Relaxed point defects in PbSr7O8 (Fm-3m)

Each is one defect in a periodic cell, named by the atoms that it adds and removes. Nearby atoms may have rearranged, and its site needn't be the most stable one. Unless it was free, the lattice is the bulk crystal's, which may come from another functional.

Sr in place of one O atom (O31Pb4Sr29, charge -1, atomic moments summing to 0.3 μB), relaxed in r2SCAN:
64
Lattice="0 10.3305 0 -10.3305 0 0 0 0 10.3305" pbc="T T T"
Sr -5.203 0.029 0.022
Sr -7.861 2.636 0.049
O -5.169 2.59 0.04
O -2.601 5.164 0.025
Sr -0.028 5.165 0.015
O -5.098 7.798 0.034
Sr -2.427 7.931 0.011
Sr -2.414 2.463 0.051
O -7.814 5.089 0.056
Pb -4.995 5.089 0.058
Sr -7.513 7.421 0.155
Pb -0.038 0.388 0.955
O -5.154 0.029 2.548
O -10.311 5.242 2.498
Sr -10.278 7.805 2.528
Sr -2.572 0.044 2.581
Sr -5.127 2.609 2.582
Sr -7.718 5.159 2.645
O -5.118 5.192 2.626
Sr -2.55 5.205 2.57
O -7.65 7.707 2.619
Sr -5.085 7.772 2.587
O -2.556 7.768 2.591
Sr -7.734 0.029 2.717
Sr -10.313 2.749 2.741
O -7.682 2.668 2.676
O -2.596 2.678 2.678
O -10.27 10.209 3.099
O -7.826 0.017 5.131
Pb -4.984 0.033 5.104
Pb -0.017 5.127 5.123
O -10.323 7.721 5.113
Sr -2.577 7.76 5.127
O -2.609 0.014 5.167
O -10.316 2.549 5.197
O -5.132 2.643 5.195
Sr -2.564 2.604 5.197
Sr -7.717 2.658 5.156
O -7.618 5.192 5.209
Sr -5.114 5.187 5.179
O -2.568 5.193 5.188
Sr -7.726 7.746 5.163
O -5.124 7.717 5.172
Sr -0.012 10.322 5.312
Sr -7.38 0.198 7.388
Sr -0.148 7.442 7.504
O -0.001 5.104 7.616
O -5.067 0.041 7.721
O -0.083 0.084 7.666
Sr -10.308 2.577 7.727
O -7.657 2.606 7.724
O -2.584 2.611 7.739
O -5.134 5.184 7.689
O -2.58 7.724 7.705
Sr -2.557 0.024 7.805
Sr -5.079 2.639 7.82
Sr -7.723 5.15 7.769
Sr -2.594 5.125 7.798
O -7.743 7.789 7.769
Sr -5.112 7.763 7.794
Sr -9.206 9.332 9.185
O -10.313 2.902 10.047
O -10.253 7.457 9.983
O -2.957 0.018 10.188

Sr in place of one O atom (O31Pb4Sr29, charge -3, atomic moments summing to 0.5 μB), loosely relaxed in r2SCAN:
64
Lattice="0 10.3305 0 -10.3305 0 0 0 0 10.3305" pbc="T T T"
O -5.093 2.547 0.006
Sr -2.501 2.504 0.004
Sr -7.777 2.749 0.007
O -7.886 5.165 0.025
Sr -7.773 7.549 0.015
Sr -4.963 0.004 0.057
Pb -10.319 0.274 0.433
Sr -2.507 0.003 2.543
O -0.006 5.162 2.517
Sr -10.288 7.782 2.483
Sr -5.186 7.774 2.54
O -5.058 0.02 2.611
Sr -10.296 2.596 2.578
Sr -5.182 2.582 2.561
O -2.592 2.61 2.611
Sr -7.757 5.171 2.603
O -5.132 5.178 2.635
Sr -2.556 5.17 2.579
O -2.586 7.745 2.583
Sr -7.764 -0.001 2.702
O -7.719 2.693 2.679
O -7.73 7.659 2.655
O -0.05 10.24 2.895
O -7.893 0.01 5.132
Pb -5.062 0.004 5.112
Sr -7.76 7.733 5.149
O -2.647 10.326 5.136
O -10.329 2.523 5.159
Sr -7.755 2.61 5.152
O -5.129 2.634 5.17
Sr -2.551 2.595 5.167
Pb -10.31 5.219 5.227
O -7.673 5.181 5.193
Sr -5.153 5.167 5.164
O -2.624 5.17 5.169
O -5.139 7.699 5.152
Sr -2.558 7.733 5.157
O -0.002 7.724 5.184
Sr -0.058 10.322 5.184
Sr -7.759 0.015 7.473
O -0.1 10.307 7.535
O -7.7 2.639 7.671
O -2.583 2.577 7.732
O -10.319 5.186 7.704
Sr -7.753 5.168 7.747
O -5.134 5.159 7.693
Sr -2.551 5.16 7.743
O -7.715 7.703 7.684
O -2.585 7.72 7.707
Sr -2.558 10.318 7.747
Sr -10.282 2.482 7.802
Sr -5.164 2.549 7.78
Sr -5.165 7.772 7.767
O -5.185 10.323 7.768
Sr -10.294 7.859 7.861
O -2.799 10.173 10.14
O -0.083 2.891 10.21
Sr -7.583 10.296 10.209
O -2.641 5.123 10.326
Pb -5.052 5.154 10.318
Sr -0.045 5.186 10.32
O -0.143 7.507 10.284
O -5.136 7.685 10.311
Sr -2.554 7.751 10.318

Pb in place of one O atom (O31Pb5Sr28, charge +2), relaxed in r2SCAN:
64
Lattice="0 10.3305 0 -10.3305 0 0 0 0 10.3305" pbc="T T T"
O -5.052 2.387 0.048
O -7.944 5.278 0.048
Sr -0.019 5.137 0.065
O -2.568 5.268 0.146
O -5.062 7.764 0.147
Sr -2.53 7.801 0.057
O -0.032 7.76 0.064
Pb -0.154 10.176 0.063
Sr -5.193 10.313 0.063
O -2.57 10.298 0.064
O -0.23 2.648 0.216
O -7.682 10.101 0.217
Pb -4.818 5.515 0.335
Pb -8.302 2.027 0.488
Sr -5.089 2.548 2.545
Sr -7.781 5.243 2.545
O -2.662 2.566 2.634
O -5.096 5.233 2.619
O -7.766 7.669 2.633
Sr -0.24 2.529 2.701
O -0.015 5.125 2.671
Sr -2.537 5.178 2.704
O -2.603 7.729 2.661
Sr -0.047 7.727 2.665
Sr -5.155 7.791 2.705
Sr -7.8 10.092 2.702
O -5.204 10.314 2.67
Sr -2.602 10.285 2.665
O -0.061 10.269 2.721
O -5.161 2.638 5.032
O -7.695 5.169 5.032
Sr -7.769 2.561 5.124
Pb -0.088 5.139 5.138
Pb -5.193 10.244 5.136
Sr -2.553 2.55 5.202
O -0.015 2.513 5.206
Sr -5.19 5.142 5.179
O -2.608 5.145 5.216
O -5.185 7.725 5.217
Sr -2.592 7.738 5.249
Sr -7.78 7.777 5.2
O -0.02 7.756 5.223
O -7.819 10.314 5.207
O -2.575 10.31 5.222
Sr -0.018 10.314 5.259
Sr -5.003 2.318 7.419
O -7.663 2.667 7.422
Sr -8.012 5.327 7.42
O -2.569 2.544 7.747
O -5.271 5.06 7.654
O -7.785 7.761 7.745
Sr -2.631 5.133 7.776
Sr -5.197 7.7 7.778
O -2.616 7.714 7.815
Sr -0.056 7.742 7.786
Sr -2.59 10.273 7.786
O -0.041 10.29 7.794
Sr -7.771 0.05 7.859
Sr -10.278 2.561 7.857
O -0.088 5.141 7.904
O -5.19 10.242 7.903
Sr -6.593 3.738 9.29
Sr -2.64 2.558 10.324
Sr -7.773 7.69 10.322

Pb in place of one O atom (O31Pb5Sr28, charge +4), relaxed in r2SCAN:
64
Lattice="0 10.3305 0 -10.3305 0 0 0 0 10.3305" pbc="T T T"
Sr -5.075 0.035 0.04
Sr -7.752 2.645 0.008
O -5.199 2.602 0.023
Sr -2.678 2.709 0.034
O -7.935 4.938 0
Pb -5.017 5.053 0.008
O -2.628 5.209 0.011
Sr -2.587 7.758 0.01
O -5.049 7.923 0.041
O -2.665 0.128 0.131
O -0.127 2.612 0.12
Sr -7.358 7.162 0.221
Pb -0.487 0.404 0.412
O -7.779 2.542 2.549
O -0.016 5.227 2.529
O -5.198 0.022 2.606
O -0.127 0.114 2.616
Sr -5.178 2.632 2.632
O -2.6 2.601 2.605
O -5.186 5.187 2.628
Sr -2.595 5.196 2.633
Sr -10.315 7.743 2.573
O -7.723 7.738 2.567
Sr -5.109 7.739 2.63
O -2.548 7.789 2.564
Sr -7.751 0.001 2.65
Sr -2.675 0.028 2.713
Sr -0.045 2.707 2.713
Sr -7.767 5.096 2.666
O -7.94 10.324 4.941
Pb -5.017 0 5.054
Sr -7.767 2.661 5.105
Sr -7.746 7.726 5.115
O -0.004 7.79 5.095
O -2.632 0.005 5.214
O -0.016 2.521 5.231
O -5.185 2.618 5.188
Sr -2.594 2.627 5.201
O -7.701 5.179 5.182
Sr -5.17 5.185 5.197
O -2.611 5.183 5.188
Pb -0.049 5.156 5.156
O -5.156 7.746 5.187
Sr -2.59 7.726 5.153
Sr -0.041 10.324 5.174
Sr -7.356 0.215 7.163
Sr -0.091 7.554 7.56
Sr -10.314 2.567 7.745
O -7.724 2.559 7.747
Sr -5.109 2.627 7.739
Sr -7.745 5.108 7.728
Sr -2.589 5.152 7.731
O -10.004 10.158 7.742
Sr -2.59 0.007 7.763
O -2.547 2.563 7.794
O -0.002 5.089 7.796
O -5.154 5.183 7.759
Sr -5.121 7.779 7.783
O -2.553 7.767 7.769
O -5.049 0.036 7.926
O -7.784 7.899 7.909
Pb -8.766 9.391 9.391
O -10.006 7.739 10.164
Sr -0.038 5.168 10.328

Pb in place of one O atom (O31Pb5Sr28, charge -2), loosely relaxed in r2SCAN:
64
Lattice="0 10.3305 0 -10.3305 0 0 0 0 10.3305" pbc="T T T"
O -5.119 2.644 0.007
O -0.199 2.809 0.032
Sr -7.585 2.94 0.022
Sr -7.679 7.511 0.011
O -0.09 7.533 0.026
O -5.105 7.759 0.004
Sr -5.127 10.328 0.001
Pb -0.295 10.042 0.306
Sr -2.593 0.003 2.546
Sr -10.238 2.507 2.459
Sr -5.129 2.584 2.588
O -2.562 2.579 2.605
Sr -2.522 5.146 2.601
O -10.322 5.153 2.553
Sr -7.764 5.174 2.622
O -5.103 5.165 2.642
Sr -10.285 7.728 2.598
Sr -5.139 7.739 2.588
O -2.578 7.728 2.604
O -5.107 10.322 2.563
O -7.662 2.698 2.66
O -7.689 7.67 2.656
Sr -7.694 10.32 2.812
O -0.079 10.307 2.801
O -7.978 0.009 5.117
Pb -5.021 0.007 5.135
O -2.682 10.325 5.115
Sr -0.079 0.012 5.167
O -10.309 2.575 5.165
Sr -7.762 2.622 5.152
O -5.096 2.622 5.162
Sr -2.504 2.594 5.18
Pb -10.316 5.098 5.233
O -7.65 5.171 5.157
Sr -5.128 5.155 5.177
O -2.593 5.155 5.168
Sr -7.76 7.707 5.153
O -5.103 7.687 5.162
Sr -2.518 7.721 5.186
O -10.318 7.775 5.177
Sr -7.586 10.307 7.391
O -0.191 10.298 7.521
O -7.651 2.704 7.624
O -7.666 7.666 7.63
Sr -5.132 2.58 7.744
O -2.567 2.61 7.722
O -10.31 5.164 7.748
Sr -7.765 5.176 7.706
O -5.096 5.165 7.712
Sr -2.505 5.154 7.731
Sr -5.135 7.738 7.741
O -2.568 7.727 7.749
O -5.118 10.319 7.672
Sr -2.588 0.013 7.754
Sr -10.242 7.872 7.831
Sr -10.204 2.377 7.954
Pb -8.069 0.107 10.207
O -2.898 0.137 10.169
Sr -2.592 2.563 10.319
O -7.991 5.211 10.316
Pb -5.018 5.192 10.327
O -2.69 5.208 10.328
Sr -0.084 5.164 10.314
Sr -2.588 7.786 10.327

Pb in place of one O atom (O31Pb5Sr28, charge -4), loosely relaxed in r2SCAN:
64
Lattice="0 10.3305 0 -10.3305 0 0 0 0 10.3305" pbc="T T T"
O -10.296 2.927 0.009
O -7.967 5.099 0.001
O -2.704 5.132 0.001
Sr -0.065 5.198 0.001
O -5.139 7.677 0.001
Pb -8.333 10.121 0.015
Sr -10.183 7.925 2.352
Sr -2.518 0.002 2.491
Sr -10.317 2.446 2.527
O -5.12 0.021 2.586
Sr -5.144 2.588 2.602
O -2.629 2.662 2.646
Sr -7.787 5.131 2.624
O -10.319 5.161 2.572
O -5.102 5.162 2.624
Sr -2.503 5.199 2.611
O -2.581 7.735 2.61
Sr -5.125 7.765 2.595
O -7.681 2.636 2.679
O -7.614 7.573 2.704
Sr -7.66 0.037 2.863
O -0.023 10.222 2.916
Pb -5.004 0.002 5.172
O -2.671 0.023 5.166
O -0.009 2.495 5.172
Sr -7.802 2.612 5.168
Sr -2.526 2.603 5.16
O -5.139 2.651 5.164
O -7.645 5.137 5.167
Pb -10.327 5.242 5.151
Sr -5.133 5.179 5.159
O -2.603 5.206 5.166
O -10.301 7.656 5.171
Sr -7.775 7.709 5.165
O -5.085 7.703 5.166
Sr -2.479 7.764 5.16
O -7.931 10.295 5.172
Sr -0.079 10.318 5.171
O -0.038 10.197 7.427
Sr -7.696 0.018 7.485
O -7.615 7.572 7.63
O -5.133 0.018 7.718
O -7.689 2.631 7.657
Sr -5.145 2.586 7.724
O -2.631 2.661 7.675
Sr -7.795 5.128 7.705
O -5.112 5.162 7.697
Sr -2.512 5.192 7.721
O -2.579 7.724 7.716
Sr -5.118 7.765 7.732
Sr -10.32 2.469 7.797
O -10.327 5.155 7.759
Sr -2.523 10.327 7.825
Sr -10.194 7.9 7.968
Pb -0.567 0.628 10.32
O -5.146 2.557 10.327
Sr -2.652 2.626 10.327
Sr -7.746 2.753 10.326
Pb -5.05 5.118 10.323
Sr -7.52 7.372 10.321
O -0.26 7.501 10.328
Sr -2.619 7.733 10.328
O -3.025 10.058 10.315
Sr -5.249 10.328 10.327

Pb in place of one O atom (O31Pb5Sr28, charge +3, atomic moments summing to 0.7 μB), relaxed in r2SCAN:
64
Lattice="0 10.3305 0 -10.3305 0 0 0 0 10.3305" pbc="T T T"
O -5.219 2.538 0.005
Sr -7.752 2.689 0.005
Sr -2.747 2.747 0.007
O -2.605 5.221 -0.001
Sr -7.456 7.291 0.02
O -0.021 2.764 0.055
Pb -0.694 0.651 0.654
O -5.223 0.004 2.545
O -0.001 5.245 2.516
O -7.711 7.748 2.495
O -7.782 2.558 2.564
Sr -5.188 2.604 2.605
O -2.603 2.608 2.613
Sr -7.741 5.141 2.618
O -5.158 5.173 2.61
Sr -2.581 5.209 2.616
Sr -5.132 7.731 2.59
Sr -10.297 7.767 2.579
O -2.545 7.799 2.567
Sr -7.755 -0.001 2.691
Sr -2.75 0.001 2.751
O -0.026 0.047 2.764
Sr -0.012 2.768 2.772
O -7.89 10.3 5.013
Sr -7.737 2.612 5.147
O -7.659 5.142 5.148
Sr -7.713 7.687 5.113
O -10.308 7.764 5.116
Pb -5.037 10.32 5.136
O -5.155 2.603 5.176
Sr -2.576 2.612 5.214
Sr -5.133 5.157 5.165
O -2.578 5.171 5.177
Pb -0.015 5.185 5.189
O -5.126 7.717 5.152
Sr -2.563 7.717 5.166
O -2.611 10.326 5.228
Sr -0.029 10.321 5.203
O -10.329 2.51 5.25
Sr -7.449 0.016 7.29
Sr -10.297 7.598 7.603
Sr -5.135 2.586 7.733
Sr -7.71 5.109 7.69
O -5.124 5.147 7.726
Sr -2.562 5.164 7.723
O -7.689 7.737 7.741
Sr -5.092 7.721 7.727
O -2.505 7.743 7.746
O -7.714 2.49 7.755
Sr -10.301 2.571 7.772
O -2.548 2.564 7.805
O -10.304 5.11 7.768
O -10.072 10.181 7.785
O -5.065 10.318 7.824
Sr -2.562 10.319 7.787
Pb -9.06 9.676 9.677
O -10.072 7.779 10.186
O -7.879 5.012 10.307
Pb -5.037 5.134 10.325
Sr -0.025 5.199 10.325
O -5.068 7.815 10.324
Sr -2.563 7.779 10.322
Sr -5.141 10.318 10.325
O -2.813 10.318 10.327

Pb in place of one O atom (O31Pb5Sr28, charge +1, atomic moments summing to 0.6 μB), loosely relaxed in r2SCAN:
64
Lattice="0 10.3305 0 -10.3305 0 0 0 0 10.3305" pbc="T T T"
O -5.028 2.384 0.034
O -7.947 5.303 0.034
Sr -0.024 5.166 0.058
O -2.582 5.295 0.127
O -5.035 7.749 0.127
O -0.006 7.72 0.077
Sr -2.508 7.821 0.052
Pb -0.144 10.187 0.092
Sr -5.165 10.307 0.058
O -2.611 10.324 0.076
O -0.33 2.789 0.164
O -7.542 10.001 0.165
Pb -4.83 5.501 0.288
Pb -8.394 1.936 0.554
Sr -5.107 2.546 2.527
Sr -7.784 5.222 2.527
O -2.677 2.565 2.642
O -5.101 5.23 2.617
O -7.766 7.653 2.641
Sr -0.254 2.531 2.665
O -0.022 5.124 2.67
Sr -2.546 5.171 2.696
O -2.611 7.72 2.66
Sr -0.044 7.713 2.67
Sr -5.16 7.785 2.697
Sr -7.8 10.075 2.666
O -5.207 10.309 2.669
Sr -2.618 10.287 2.67
O -0.122 10.209 2.759
O -5.165 2.633 5.044
O -7.697 5.165 5.044
Sr -7.78 2.551 5.142
O -0.016 2.52 5.185
Sr -2.552 2.554 5.197
Sr -5.19 5.141 5.172
Pb -0.072 5.123 5.15
O -2.619 5.154 5.222
O -5.176 7.712 5.223
Sr -7.776 7.779 5.197
Sr -2.579 7.751 5.24
O -0.013 7.758 5.236
O -7.811 10.315 5.186
Pb -5.207 10.258 5.15
O -2.573 10.317 5.236
Sr -0.014 10.317 5.25
Sr -5.008 2.372 7.447
O -7.667 2.664 7.441
Sr -7.957 5.323 7.447
O -2.567 2.554 7.728
O -5.27 5.059 7.676
O -7.778 7.764 7.728
Sr -2.606 5.135 7.778
Sr -5.196 7.724 7.779
O -2.613 7.719 7.804
Sr -0.041 7.76 7.793
Sr -2.569 10.291 7.793
O -0.023 10.307 7.77
Sr -7.762 0.061 7.908
Sr -10.27 2.568 7.907
O -0.064 5.163 7.869
O -5.167 10.266 7.869
Sr -6.666 3.665 9.382
Sr -2.659 2.578 10.314
Sr -7.752 7.673 10.313

Pb in place of one O atom (O31Pb5Sr28, charge -1, atomic moments summing to 0.5 μB), loosely relaxed in r2SCAN:
64
Lattice="0 10.3305 0 -10.3305 0 0 0 0 10.3305" pbc="T T T"
O -5.122 2.629 0.011
Sr -7.591 2.967 0.031
O -2.671 5.205 0.001
Sr -7.692 7.523 0.011
O -0.037 7.572 0.002
O -5.117 7.777 0.002
O -0.136 2.789 0.063
Pb -0.358 9.979 0.359
Sr -10.278 2.55 2.506
O -10.325 5.158 2.543
O -5.116 10.325 2.55
Sr -2.608 0.008 2.58
O -7.686 2.645 2.595
Sr -5.126 2.585 2.59
O -2.566 2.579 2.603
Sr -2.539 5.149 2.61
Sr -7.756 5.174 2.627
O -5.117 5.159 2.642
Sr -10.294 7.694 2.632
O -7.706 7.679 2.648
Sr -5.148 7.734 2.592
O -2.577 7.734 2.599
Sr -7.698 10.32 2.803
O -0.027 10.329 2.758
O -7.955 0.015 5.1
Pb -5.023 0.013 5.139
Sr -7.755 2.626 5.144
O -2.666 10.321 5.121
Sr -0.077 0.017 5.16
O -10.311 2.577 5.174
O -5.104 2.615 5.161
Sr -2.514 2.591 5.188
Pb -10.327 5.086 5.25
O -2.587 5.147 5.175
O -7.643 5.173 5.152
Sr -5.124 5.155 5.177
Sr -7.754 7.7 5.153
O -5.117 7.686 5.167
Sr -2.536 7.711 5.184
O -10.324 7.788 5.17
Sr -7.595 10.297 7.361
O -0.132 10.266 7.539
O -7.654 2.721 7.608
Sr -2.571 0.014 7.746
O -2.557 2.601 7.728
Sr -2.515 5.143 7.732
Sr -7.755 5.186 7.699
O -5.102 5.165 7.717
O -7.686 7.732 7.685
Sr -5.126 7.736 7.741
O -5.125 10.314 7.692
Sr -5.139 2.575 7.75
O -10.312 5.154 7.751
O -2.566 7.726 7.752
Sr -10.277 7.822 7.781
Sr -10.193 2.377 7.951
O -2.867 0.144 10.17
Pb -8.107 0.151 10.176
Sr -5.11 0.009 10.321
Sr -2.571 2.576 10.315
O -7.964 5.227 10.308
Pb -5.022 5.191 10.317
Sr -0.08 5.168 10.314
Sr -2.607 7.752 10.324

Pb in place of one O atom (O31Pb5Sr28, charge -3, atomic moments summing to 0.5 μB), loosely relaxed in r2SCAN:
64
Lattice="0 10.3305 0 -10.3305 0 0 0 0 10.3305" pbc="T T T"
O -0.014 2.888 0.004
O -7.98 5.1 0.002
Sr -0.071 5.189 0.002
Pb -8.239 10.128 0.017
Sr -10.193 7.934 2.359
Sr -10.298 2.477 2.545
Sr -2.554 10.329 2.499
O -5.128 0.014 2.592
Sr -5.135 2.586 2.598
O -2.601 2.637 2.617
Sr -7.787 5.136 2.624
O -10.323 5.16 2.574
O -5.104 5.154 2.627
Sr -2.509 5.196 2.604
O -2.581 7.733 2.61
Sr -5.131 7.753 2.593
O -7.679 2.637 2.681
O -7.631 7.586 2.698
Sr -7.648 0.039 2.875
O -0.115 10.288 2.878
Pb -5.017 0 5.17
O -2.689 0.009 5.168
O -0.007 2.509 5.169
Sr -7.798 2.613 5.169
Sr -2.53 2.59 5.16
O -5.13 2.655 5.165
O -7.651 5.137 5.167
Sr -5.135 5.186 5.161
O -2.601 5.187 5.162
Pb 0 5.248 5.156
O -10.303 7.691 5.169
Sr -7.77 7.703 5.166
O -5.091 7.711 5.166
Sr -2.49 7.757 5.16
O -7.957 10.286 5.174
Sr -0.077 10.295 5.167
Sr -7.677 0.025 7.476
O -0.115 10.276 7.461
O -7.636 7.587 7.639
O -5.135 0.011 7.714
O -7.687 2.634 7.659
Sr -5.139 2.584 7.73
O -2.604 2.64 7.704
Sr -7.791 5.135 7.704
O -5.11 5.154 7.697
Sr -2.513 5.195 7.721
O -2.583 7.73 7.715
Sr -5.13 7.752 7.734
Sr -2.555 -0.001 7.821
Sr -10.305 2.493 7.78
O -10.326 5.157 7.759
Sr -10.208 7.914 7.959
Sr -5.204 0.003 10.328
Pb -0.459 0.526 10.313
O -5.135 2.567 10.328
Sr -2.629 2.597 10.326
Sr -7.745 2.771 10.328
Pb -5.042 5.105 10.327
O -2.704 5.109 10.328
Sr -7.523 7.364 10.321
O -0.256 7.508 10.327
O -5.135 7.68 10.329
Sr -2.622 7.727 10.328
O -2.984 10.073 10.318

Pb in place of one Sr atom (O32Pb5Sr27, charge +2), relaxed in r2SCAN:
64
Lattice="0 10.3305 0 -10.3305 0 0 0 0 10.3305" pbc="T T T"
Sr -5.168 0.016 0.015
Sr -7.771 2.595 0.004
Sr -2.562 2.594 0.004
O -0.001 2.727 0.003
Pb -5.168 5.135 0.019
Sr -7.733 7.738 0.002
Sr -2.6 7.74 0.002
O -5.167 7.87 -0.001
Pb 0.001 10.239 0.024
O -7.666 10.325 -0.001
O -0.002 5.15 2.436
Pb 0.001 2.68 2.477
Sr -2.538 0 2.556
O -7.694 2.582 2.579
Sr -5.168 2.595 2.566
O -2.648 2.582 2.577
Sr -7.77 5.156 2.564
O -5.166 5.164 2.638
Sr -2.563 5.154 2.563
O -7.737 7.741 2.591
Sr -5.168 7.735 2.562
O -2.597 7.741 2.591
Sr -0.002 7.694 2.593
O 0.001 10.182 2.641
Sr -7.793 10.327 2.558
O -5.168 10.329 2.845
Sr -0.001 0.025 5.134
Sr -5.165 5.148 5.144
O -7.491 0.006 5.152
Pb -5.168 0.003 5.156
O -2.845 0.004 5.152
O -5.168 2.316 5.161
Sr -7.793 2.601 5.162
Sr -2.539 2.6 5.159
O -7.659 5.158 5.163
O -2.667 5.159 5.163
Sr -7.767 7.73 5.164
Sr -2.565 7.732 5.165
O -0.002 7.847 5.174
O -5.166 8.021 5.159
O 0 2.514 5.3
Pb -0.003 5.136 5.255
O -5.166 0.001 7.466
O -5.167 5.16 7.624
O -0.002 10.313 7.64
O -7.737 2.567 7.75
O -2.597 2.569 7.748
Sr -7.734 5.157 7.748
Sr -2.601 5.158 7.749
O -0.002 5.17 7.692
O -7.74 7.748 7.741
O -2.594 7.749 7.742
Sr -0.002 7.762 7.726
Sr -5.166 2.596 7.753
Sr -0.002 2.563 7.792
Sr -5.167 7.73 7.761
Sr -7.768 10.325 7.757
Sr -2.565 10.326 7.757
O -5.167 2.523 10.325
O -7.779 5.171 10.316
O -2.558 5.172 10.316
Sr -0.003 5.208 10.284
O -0.001 7.797 10.316
O -2.673 10.326 10.328
